Relaxed surfaces of NiIrCl6 (P-31c)

Miller indices refer to the conventional cell with roughly a = 6.1 Å, c = 13.0 Å. A slab's termination, or an adsorbate's site, needn't be the most stable one. Unless it was free, the lattice is the bulk crystal's, which may come from another functional.

A (0001) slab (12 Cl, 2 Ir and 2 Ni atoms, net moment 2 μB), relaxed in RPBE:
16
Lattice="5.971 0 0 -2.9855 5.1711 0 0 0 22.4816" pbc="T T F"
Cl 1.952 0.11 6.267
Cl 4.9 1.635 6.267
Cl 2.105 3.426 6.267
Ni 0 0 7.619
Ir 2.986 1.724 7.619
Cl 4.019 0.11 8.971
Cl 1.071 1.635 8.971
Cl 3.866 3.426 8.971
Cl -0.881 1.745 13.511
Cl 1.915 3.536 13.511
Cl -1.034 5.061 13.511
Ni 0 0 14.863
Ir 0 3.447 14.863
Cl 0.881 1.745 16.215
Cl -1.915 3.536 16.215
Cl 1.034 5.061 16.215

A (0001) slab with H added as an adsorbate (12 Cl, 1 H, 2 Ir and 2 Ni atoms, net moment 3 μB), relaxed in RPBE with the first 8 atoms held:
17
Lattice="5.971 0 0 -2.9855 5.1711 0 0 0 22.4816" pbc="T T F"
Cl 1.952 0.11 5.017
Cl 4.9 1.635 5.017
Cl 2.105 3.426 5.017
Ni 0 0 6.369
Ir 2.986 1.724 6.369
Cl 4.019 0.11 7.721
Cl 1.071 1.635 7.721
Cl 3.866 3.426 7.721
Cl 2.236 3.686 12.202
Cl 2.365 0.014 12.322
Cl -0.565 1.971 12.256
Ni 0.34 0.213 13.397
Ir 0.44 3.554 13.669
Cl 1.408 1.804 14.977
Cl 1.624 5.087 15.028
Cl -1.225 3.39 15.492
H -0.447 2.42 15.968

A (0001) slab with H added as an adsorbate (12 Cl, 1 H, 2 Ir and 2 Ni atoms, net moment 1 μB), relaxed in RPBE with the first 8 atoms held:
17
Lattice="5.971 0 0 -2.9855 5.1711 0 0 0 22.4816" pbc="T T F"
Cl 1.952 0.11 5.017
Cl 4.9 1.635 5.017
Cl 2.105 3.426 5.017
Ni 0 0 6.369
Ir 2.986 1.724 6.369
Cl 4.019 0.11 7.721
Cl 1.071 1.635 7.721
Cl 3.866 3.426 7.721
Cl 1.355 3.409 12.185
Cl -1.564 5.009 12.352
Cl 4.721 1.679 12.526
Ni 2.533 5.077 13.627
Ir -0.418 3.496 13.738
H 0.276 0.904 14.694
Cl 3.671 0.033 14.897
Cl 3.593 3.689 15.088
Cl 0.599 2.142 15.43

A (0001) slab (12 Cl, 2 Ir and 2 Ni atoms, net moment 2 μB), relaxed in r2SCAN+rVV10:
16
Lattice="5.971 0 0 -2.9855 5.1711 0 0 0 22.4818" pbc="T T F"
Cl -0.888 1.753 7.147
Cl 1.911 3.525 7.147
Cl -1.023 5.063 7.147
Ni 0 0 8.458
Ir 0 3.447 8.473
Cl 0.901 1.754 9.779
Cl -1.918 3.514 9.779
Cl 1.016 5.075 9.779
Cl 1.969 0.096 12.703
Cl 4.903 1.657 12.703
Cl 2.084 3.418 12.703
Ni 0 0 14.024
Ir 2.986 1.724 14.008
Cl 4.009 0.108 15.335
Cl 1.074 1.646 15.335
Cl 3.874 3.418 15.335
